Relaxed point defects in HgMgO2 (R-3m)

Each is one defect in a periodic cell, named by the atoms that it adds and removes. Nearby atoms may have rearranged, and its site needn't be the most stable one. Unless it was free, the lattice is the bulk crystal's, which may come from another functional.

Li in place of one Mg atom (Hg32LiMg31O64, charge -1), relaxed in r2SCAN:
128
Lattice="-12.7965 0 0 -6.3983 -11.0821 0 -6.3983 -3.694 12.0284" pbc="T T T"
Hg -12.797 -11.08 0.007
Hg -14.408 -8.318 0.005
Hg -11.188 -8.316 0.003
Hg -15.994 -5.542 0.007
Hg -12.795 -5.531 0.003
Hg -9.597 -5.541 0.007
Hg -6.398 -5.54 0.003
Hg -7.997 -2.77 0.003
Hg -4.799 -2.77 0.003
O -19.195 -11.081 1.975
O -15.994 -11.083 1.986
O -12.797 -11.082 2
O -9.599 -11.083 1.986
O -17.596 -8.309 1.986
O -14.392 -8.309 2.006
O -11.201 -8.309 2.004
O -7.997 -8.309 1.986
O -15.996 -5.541 1.999
O -12.797 -5.545 2.004
O -9.597 -5.54 2
O -6.398 -5.539 1.994
O -14.398 -2.77 1.985
O -11.195 -2.771 1.986
O -7.997 -2.771 1.994
O -4.8 -2.771 1.994
Mg -20.791 -12.003 3.005
Mg -17.599 -12.003 3.005
Mg -14.398 -12.002 3.007
Mg -11.195 -12.002 3.007
Mg -19.195 -9.24 3.005
Mg -15.996 -9.235 3.007
Mg -12.797 -9.231 3.009
Mg -9.597 -9.235 3.007
Mg -17.594 -6.468 3.007
Mg -14.393 -6.467 3.009
Mg -11.201 -6.467 3.009
Mg -8 -6.468 3.008
Mg -15.992 -3.694 3.007
Mg -12.797 -3.694 3.007
Mg -9.601 -3.694 3.008
Mg -6.399 -3.694 3.007
O -17.6 -10.162 4.009
O -14.396 -10.161 4.029
O -11.198 -10.161 4.029
O -7.994 -10.162 4.009
O -15.998 -7.387 4.029
O -12.797 -7.388 4.039
O -9.597 -7.388 4.029
O -6.399 -7.388 4.015
O -14.398 -4.617 4.028
O -11.196 -4.617 4.029
O -7.997 -4.617 4.021
O -4.8 -4.617 4.021
O -12.797 -1.842 4.008
O -9.598 -1.848 4.015
O -6.399 -1.849 4.021
O -3.2 -1.848 4.015
Hg -17.585 -10.153 6.01
Hg -14.394 -10.158 6.022
Hg -11.199 -10.159 6.021
Hg -8.009 -10.154 6.01
Hg -15.995 -7.386 6.022
Hg -12.796 -7.388 6.028
Hg -9.598 -7.387 6.021
Hg -6.398 -7.39 6.008
Hg -14.398 -4.619 6.021
Hg -11.196 -4.619 6.021
Hg -7.998 -4.617 6.012
Hg -4.8 -4.618 6.012
Hg -12.797 -1.859 6.01
Hg -9.599 -1.845 6.008
Hg -6.399 -1.848 6.012
Hg -3.199 -1.847 6.007
O -19.197 -13.015 7.984
O -22.409 -12.937 7.997
O -15.983 -12.934 7.997
O -12.797 -12.932 8.001
O -14.378 -10.156 8.012
O -11.214 -10.158 8.012
O -20.87 -10.118 7.984
O -17.518 -10.114 7.985
O -19.193 -7.374 7.997
O -15.986 -7.373 8.012
O -12.795 -7.387 8.018
O -9.604 -7.375 8.012
O -17.598 -4.616 8.001
O -14.404 -4.632 8.012
O -11.189 -4.629 8.012
O -7.995 -4.616 8.002
Mg -20.785 -13.835 9.021
Mg -17.608 -13.832 9.021
Mg -22.374 -11.083 9.021
Li -19.185 -11.075 9.031
Mg -16.015 -11.081 9.021
Mg -12.797 -11.082 9.022
Mg -20.783 -8.332 9.021
Mg -17.604 -8.329 9.022
Mg -14.399 -8.313 9.026
Mg -11.192 -8.314 9.026
Mg -15.996 -5.541 9.021
Mg -12.796 -5.535 9.026
Mg -9.597 -5.541 9.021
Mg -6.399 -5.547 9.016
Mg -8.003 -2.768 9.016
Mg -4.796 -2.769 9.017
O -14.381 -12.007 10.031
O -11.215 -12.008 10.031
O -15.981 -9.227 10.046
O -12.796 -9.232 10.042
O -9.61 -9.229 10.046
O -17.588 -6.451 10.031
O -14.393 -6.466 10.042
O -11.199 -6.466 10.042
O -8.005 -6.454 10.031
O -16.006 -3.709 10.031
O -12.798 -3.708 10.046
O -9.592 -3.706 10.031
O -6.4 -3.695 10.024
O -20.871 -12.05 10.059
O -17.525 -12.042 10.056
O -19.192 -9.157 10.056
Hg -14.395 -12.005 12.022
Hg -11.199 -12.006 12.021
Hg -17.595 -6.463 12.022
Hg -7.999 -6.464 12.021
Hg -15.997 -3.696 12.021
Hg -9.598 -3.695 12.021
Hg -6.399 -3.694 12.014
